Relaxed structures: Pm-3m VTc(110) on P63/mmc Zr3Al3C5(0001)

4 cells of VTc(110) on 5 of Zr3Al3C5(0001), with [001] along [1-100]; the film is strained by −1.6% and −3.6% in the plane and +2.0% along its normal. The learned potential PET-MAD placed the film on the substrate, for up to three pairs of terminations. DFT then relaxed up to 6 Å on each side of the interface, with the rest of the substrate held and the rest of the film rigid, and the same atoms of each slab alone.

The interface (15 Al, 25 C, 24 Tc, 24 V and 15 Zr atoms), relaxed in r2SCAN+rVV10:
103
Lattice="0 5.7924 0 -8.3607 -2.8962 0 0 0 38.4" pbc="T T F"
Al -6.692 -0.002 6.622
Al -3.348 -0.002 6.622
Al -5.02 2.894 6.622
Al -1.675 2.894 6.622
Al -0.003 5.79 6.622
C -6.692 -1.933 6.823
C -5.02 0.963 6.823
C -1.675 0.963 6.823
C -3.348 3.859 6.823
C -0.003 3.859 6.823
Al -6.687 -1.93 8.789
Al -8.359 0.967 8.789
Al -5.015 0.966 8.789
Al -1.671 0.966 8.789
Al -3.343 3.863 8.789
C -8.36 -2.895 9.67
C -6.687 0.001 9.67
C -3.343 0.001 9.67
C -5.015 2.897 9.67
C -1.671 2.897 9.67
Zr -5.016 -0.965 11.094
Zr -6.689 1.931 11.094
Zr -3.344 1.931 11.094
Zr 0 1.931 11.094
Zr -1.672 4.827 11.094
C -6.689 -1.931 12.348
C -5.016 0.965 12.348
C -1.672 0.965 12.348
C -3.344 3.862 12.348
C 0 3.862 12.348
Zr -3.343 0 13.742
Zr -8.36 2.894 13.741
Zr -5.017 2.896 13.742
Zr -6.689 0 13.752
Zr -1.672 2.897 13.751
C -8.359 -0.96 15.118
C -5.014 -0.962 15.112
C -6.69 1.93 15.114
C -3.345 1.934 15.11
C -1.667 4.827 15.111
Zr -6.69 -1.938 16.428
Zr -5.003 0.977 16.416
Zr -1.666 0.961 16.426
Zr -3.351 3.873 16.416
Zr 0.001 3.874 16.417
C -3.321 -0.001 17.842
C -8.358 2.889 17.823
C -5.032 2.894 17.838
C -1.69 2.904 17.934
C -6.67 0.008 17.958
Al -4.988 -0.977 18.717
Al -6.703 1.937 18.711
Al -3.365 1.917 18.712
Al -0.003 1.937 18.747
Al -1.651 4.828 18.713
V -6.375 0.272 20.899
V -2.091 3.177 20.93
V -2.163 0.333 21.135
Tc -0.049 4.71 21.085
Tc -4.203 -1.116 21.188
Tc -4.251 1.778 21.166
V -6.295 3.229 21.151
Tc -0.047 1.768 21.268
V -4.247 0.324 23.23
Tc -6.329 1.768 23.232
V -4.209 3.218 23.237
V -0.045 3.236 23.209
Tc -2.123 4.663 23.237
Tc -6.306 -1.117 23.268
V -0.051 0.308 23.285
Tc -2.152 1.78 23.262
Tc -4.222 -1.122 25.406
V -6.321 0.323 25.402
V -2.145 0.325 25.401
Tc -4.232 1.774 25.405
Tc -0.047 1.773 25.407
V -6.312 3.22 25.402
V -2.134 3.221 25.402
Tc -0.047 4.672 25.411
Tc -6.318 -1.124 27.569
V -4.228 0.325 27.562
V -0.048 0.325 27.562
Tc -6.318 1.773 27.569
Tc -2.138 1.773 27.569
V -4.228 3.221 27.562
V -0.048 3.221 27.562
Tc -2.138 4.669 27.569
Tc -4.229 -1.125 29.701
V -6.319 0.325 29.704
V -2.139 0.325 29.704
Tc -4.229 1.771 29.701
Tc -0.049 1.771 29.701
V -6.319 3.221 29.704
V -2.139 3.221 29.704
Tc -0.049 4.667 29.701
Tc -6.319 -1.129 31.767
V -4.228 0.318 31.813
V -0.048 0.318 31.813
Tc -6.319 1.767 31.767
Tc -2.138 1.767 31.767
V -4.228 3.214 31.813
V -0.048 3.214 31.813
Tc -2.138 4.664 31.767

The strained slab of Pm-3m VTc(110) alone (24 Tc and 24 V atoms), relaxed in r2SCAN+rVV10:
48
Lattice="0 5.7924 0 -8.3607 -2.8962 0 0 0 24" pbc="T T F"
Tc -4.227 -1.096 6.662
V -6.317 0.352 6.664
V -2.137 0.352 6.664
Tc -4.227 1.8 6.662
Tc -0.046 1.8 6.662
V -6.317 3.248 6.664
V -2.137 3.248 6.664
Tc -0.046 4.697 6.662
Tc -6.317 -1.096 8.749
V -4.227 0.352 8.74
V -0.046 0.352 8.74
Tc -6.317 1.8 8.749
Tc -2.137 1.8 8.749
V -4.227 3.249 8.74
V -0.046 3.249 8.74
Tc -2.137 4.697 8.749
Tc -4.227 -1.096 10.903
V -6.317 0.352 10.911
V -2.137 0.352 10.911
Tc -4.227 1.801 10.904
Tc -0.046 1.801 10.904
V -6.317 3.248 10.911
V -2.137 3.249 10.911
Tc -0.046 4.697 10.904
Tc -6.317 -1.096 13.072
V -4.227 0.352 13.065
V -0.046 0.352 13.065
Tc -6.317 1.8 13.072
Tc -2.136 1.8 13.072
V -4.227 3.249 13.065
V -0.046 3.249 13.065
Tc -2.136 4.696 13.072
Tc -4.228 -1.098 15.204
V -6.318 0.353 15.207
V -2.138 0.353 15.207
Tc -4.228 1.799 15.204
Tc -0.047 1.799 15.204
V -6.318 3.249 15.207
V -2.138 3.249 15.207
Tc -0.047 4.695 15.204
Tc -6.317 -1.101 17.27
V -4.227 0.345 17.316
V -0.046 0.345 17.316
Tc -6.317 1.795 17.27
Tc -2.137 1.795 17.27
V -4.227 3.241 17.316
V -0.046 3.241 17.316
Tc -2.137 4.691 17.27

The interface (15 Al, 25 C, 24 Tc, 24 V and 15 Zr atoms), relaxed in r2SCAN+rVV10:
103
Lattice="0 5.7924 0 -8.3607 -2.8962 0 0 0 38.4" pbc="T T F"
Al -5.016 -0.964 6.994
Al -6.688 1.932 6.994
Al -3.344 1.932 6.994
Al 0.001 1.932 6.994
Al -1.671 4.829 6.994
C -6.687 -0.001 7.431
C -3.343 -0.001 7.431
C -8.359 2.896 7.431
C -5.015 2.896 7.431
C -1.671 2.896 7.431
Zr -6.69 -1.931 9.213
Zr -5.018 0.966 9.213
Zr -1.674 0.966 9.213
Zr -3.346 3.862 9.213
Zr -0.002 3.862 9.213
C -5.018 -0.967 10.422
C -6.69 1.929 10.422
C -3.345 1.929 10.422
C -0.001 1.929 10.422
C -1.673 4.826 10.422
Zr -6.689 0 11.821
Zr -3.344 0 11.821
Zr 0 0 11.821
Zr -5.016 2.896 11.821
Zr -1.672 2.896 11.821
C -6.689 -1.931 13.205
C -5.016 0.965 13.205
C -1.672 0.965 13.205
C -3.344 3.862 13.205
C 0 3.862 13.205
Zr -8.355 -0.966 14.427
Zr -5.013 -0.957 14.408
Zr -6.7 1.93 14.426
Zr -3.347 1.931 14.412
Zr -1.682 4.835 14.407
C -3.343 -0.009 15.92
C -6.703 -0.009 16.109
C -8.343 2.888 16.111
C -4.99 2.923 16.115
C -1.696 2.924 16.114
Al -3.343 3.93 16.644
Al -6.668 -1.939 16.709
Al -4.963 0.949 16.658
Al -1.727 0.951 16.657
Al -0.018 3.852 16.71
Al -6.636 0.015 18.494
Al -0.05 0.018 18.486
C -4.995 0.943 18.582
C -1.69 0.945 18.582
Al -4.996 2.837 18.585
Al -1.686 2.838 18.587
Al -3.342 0.035 18.795
C -6.701 -1.944 18.89
C -8.344 0.958 18.887
C -3.342 3.864 19.27
V -7.575 -0.657 20.742
V -7.464 2.24 20.726
Tc -5.345 0.887 20.795
Tc -1.33 0.888 20.797
V -3.339 2.335 20.942
Tc -5.393 3.835 20.864
Tc -1.283 3.832 20.868
V -3.338 -0.629 21.164
Tc -7.526 -2.033 22.922
Tc -7.51 0.864 22.92
V -5.469 -0.583 23.021
V -5.462 2.322 22.962
V -1.222 2.322 22.966
V -1.208 5.211 23.021
Tc -3.339 0.872 23.063
Tc -3.338 3.738 23.069
V -7.524 -0.576 25.145
V -7.513 2.32 25.141
Tc -5.443 3.765 25.145
Tc -1.234 3.765 25.146
V -3.338 -0.575 25.182
Tc -5.44 0.873 25.153
Tc -1.237 0.872 25.154
V -3.34 2.311 25.168
Tc -7.519 -2.028 27.32
V -5.429 -0.579 27.312
Tc -7.519 0.869 27.32
Tc -3.338 0.869 27.32
V -5.429 2.317 27.312
V -1.249 2.317 27.312
Tc -3.338 3.765 27.32
V -1.249 5.213 27.312
V -7.52 -0.579 29.454
V -3.34 -0.579 29.454
Tc -5.43 0.867 29.451
Tc -1.249 0.867 29.451
V -7.52 2.318 29.454
V -3.34 2.318 29.454
Tc -5.43 3.763 29.451
Tc -1.249 3.764 29.451
Tc -7.519 -2.033 31.517
Tc -7.519 0.863 31.517
Tc -3.339 0.864 31.517
Tc -3.339 3.76 31.517
V -5.429 -0.586 31.563
V -5.429 2.31 31.563
V -1.249 2.31 31.563
V -1.249 5.206 31.563
